Relaxed structures: Pnma Sb2S3(101) on P4/nmm Bi2OS2(001)

1 cell of Sb2S3(101) on 4 of Bi2OS2(001), with [010] along [100]; the film is strained by +2.9% and −1.4% in the plane and −0.9% along its normal. The learned potential PET-MAD placed the film on the substrate, for up to three pairs of terminations. DFT then relaxed up to 6 Å on each side of the interface, with the rest of the substrate held and the rest of the film rigid, and the same atoms of each slab alone.

The interface (32 Bi, 16 O, 68 S and 24 Sb atoms), relaxed in r2SCAN+rVV10:
140
Lattice="3.9508 0 0 0 15.8033 0 0 0 64.8" pbc="T T F"
S 0.004 1.98 6.887
S 0.004 5.93 6.887
S 0.004 9.881 6.887
S 0.004 13.832 6.887
Bi 1.967 0.002 7.231
Bi 1.967 3.952 7.231
Bi 1.967 7.903 7.231
Bi 1.967 11.854 7.231
S 1.976 0.002 9.716
S 1.976 3.952 9.716
S 1.976 7.903 9.716
S 1.976 11.854 9.716
Bi 0 1.975 11.051
Bi 0 5.926 11.051
Bi 0 9.877 11.051
Bi 0 13.828 11.051
O 0 0 12.306
O 1.975 1.975 12.306
O 0 3.951 12.306
O 1.975 5.926 12.306
O 0 7.902 12.306
O 1.975 9.877 12.306
O 0 11.852 12.306
O 1.975 13.828 12.306
Bi 1.975 0 13.56
Bi 1.975 3.951 13.56
Bi 1.975 7.902 13.56
Bi 1.975 11.852 13.56
S 0 1.975 14.912
S 0 5.926 14.912
S 0 9.877 14.912
S 0 13.828 14.912
Bi 0 1.975 17.416
Bi 0 5.926 17.416
Bi 0 9.877 17.416
Bi 0 13.828 17.416
S 1.975 0 17.777
S 1.975 3.951 17.777
S 1.975 7.902 17.777
S 1.975 11.852 17.777
S 0 1.975 20.754
S 0 5.926 20.754
S 0 9.877 20.754
S 0 13.828 20.754
Bi 1.975 0 21.116
Bi 1.975 3.951 21.116
Bi 1.975 7.902 21.116
Bi 1.975 11.852 21.116
S 1.975 0 23.619
S 1.975 3.951 23.619
S 1.975 7.902 23.619
S 1.975 11.852 23.619
Bi 0 1.975 24.971
Bi 0 5.926 24.971
Bi 0 9.877 24.971
Bi 0 13.828 24.971
O 0 0 26.226
O 1.975 1.975 26.226
O 0 3.951 26.226
O 1.975 5.926 26.226
O 0 7.902 26.226
O 1.975 9.877 26.226
O 0 11.852 26.226
O 1.975 13.828 26.226
Bi 1.975 0 27.481
Bi 1.975 3.951 27.481
Bi 1.975 7.902 27.481
Bi 1.975 11.852 27.481
S 0.002 9.803 28.761
S 3.95 13.913 28.797
S 3.947 2.01 28.881
S 0.003 5.896 28.859
S 1.997 11.861 31.083
Bi 3.924 9.868 31.253
Bi 3.898 13.793 31.286
Bi 3.94 1.947 31.36
Bi 0.015 5.973 31.36
S 2.015 0.05 31.705
S 2.028 7.949 31.722
S 2.039 4.019 31.882
S 2.336 13.326 34.267
S 0.348 9.848 34.58
S 0.226 6.133 34.767
Sb 2.202 4.535 35.058
Sb 0.33 12.281 35.495
Sb 2.471 8.85 36.139
S 0.267 2.268 36.182
Sb 2.251 0.321 36.722
S 2.317 11.019 37.31
S 2.235 4.946 37.59
S 0.277 14.492 37.585
S 0.311 8.278 38.198
Sb 0.268 3.306 38.423
S 2.247 1.304 38.968
Sb 0.288 10.535 39.202
Sb 0.312 14.787 40.097
S 2.287 13.166 40.222
Sb 2.289 7.281 40.504
S 2.284 9.8 40.833
S 2.282 4.27 41.216
S 0.311 7.222 42.139
S 0.31 1.681 42.51
Sb 0.307 4.191 42.854
S 0.306 14.108 43.142
Sb 2.287 12.489 43.266
Sb 2.289 0.946 44.19
S 0.309 10.31 44.279
Sb 2.289 8.3 44.737
S 2.283 3.24 45.08
S 0.315 6.659 45.534
S 2.286 12.875 45.773
S 0.308 0.501 46.205
Sb 0.31 11.232 46.568
S 2.286 9.217 47.026
Sb 0.303 2.792 47.105
Sb 0.312 7.041 48.038
S 2.287 5.42 48.163
Sb 2.289 15.338 48.444
S 2.284 2.054 48.774
S 2.282 12.327 49.157
S 0.311 15.279 50.08
S 0.31 9.739 50.451
Sb 0.307 12.248 50.795
S 0.306 6.362 51.084
Sb 2.287 4.743 51.207
Sb 2.285 9.012 52.137
S 0.309 2.534 52.241
Sb 2.279 0.559 52.717
S 2.284 11.33 52.967
S 0.311 14.698 53.537
S 2.285 5.13 53.718
S 0.312 8.591 54.073
Sb 0.305 3.504 54.486
S 2.284 1.517 54.975
Sb 0.304 10.837 55.043
Sb 0.307 15.054 55.989
S 2.285 13.501 56.322
Sb 2.288 7.582 56.405
S 2.284 10.071 56.691
S 0.312 7.246 57.935

The strained slab of Pnma Sb2S3(101) alone (36 S and 24 Sb atoms), relaxed in r2SCAN+rVV10:
60
Lattice="3.9508 0 0 0 15.8033 0 0 0 38.4" pbc="T T F"
S 2.292 12.306 6.869
S 0.32 9.507 8.149
Sb 0.316 11.992 8.414
S 0.313 6.073 8.539
Sb 2.289 4.513 8.861
Sb 2.303 8.737 9.799
S 0.313 2.237 9.896
Sb 2.293 0.242 10.382
S 2.293 10.986 10.768
S 0.317 14.41 11.16
S 2.289 4.871 11.319
S 0.316 8.247 11.852
Sb 0.302 3.208 12.15
S 2.292 1.226 12.622
Sb 0.309 10.554 12.713
Sb 0.319 14.808 13.667
S 2.295 13.187 13.791
Sb 2.296 7.302 14.073
S 2.291 9.821 14.403
S 2.289 4.291 14.785
S 0.318 7.243 15.709
S 0.317 1.702 16.08
Sb 0.314 4.212 16.424
S 0.313 14.129 16.712
Sb 2.294 12.51 16.836
Sb 2.296 0.967 17.759
S 0.316 10.331 17.849
Sb 2.296 8.32 18.307
S 2.29 3.261 18.65
S 0.322 6.68 19.104
S 2.293 12.896 19.343
S 0.315 0.522 19.775
Sb 0.317 11.253 20.137
S 2.293 9.238 20.596
Sb 0.31 2.812 20.674
Sb 0.319 7.062 21.608
S 2.295 5.441 21.733
Sb 2.296 15.359 22.014
S 2.291 2.075 22.344
S 2.289 12.348 22.726
S 0.318 15.3 23.65
S 0.317 9.759 24.021
Sb 0.314 12.269 24.365
S 0.313 6.383 24.653
Sb 2.294 4.764 24.777
Sb 2.292 9.033 25.707
S 0.316 2.555 25.81
Sb 2.286 0.58 26.286
S 2.291 11.351 26.536
S 0.318 14.719 27.107
S 2.292 5.151 27.288
S 0.319 8.612 27.642
Sb 0.312 3.525 28.056
S 2.291 1.538 28.545
Sb 0.312 10.858 28.613
Sb 0.315 15.075 29.558
S 2.292 13.522 29.891
Sb 2.295 7.603 29.974
S 2.291 10.091 30.26
S 0.319 7.267 31.505
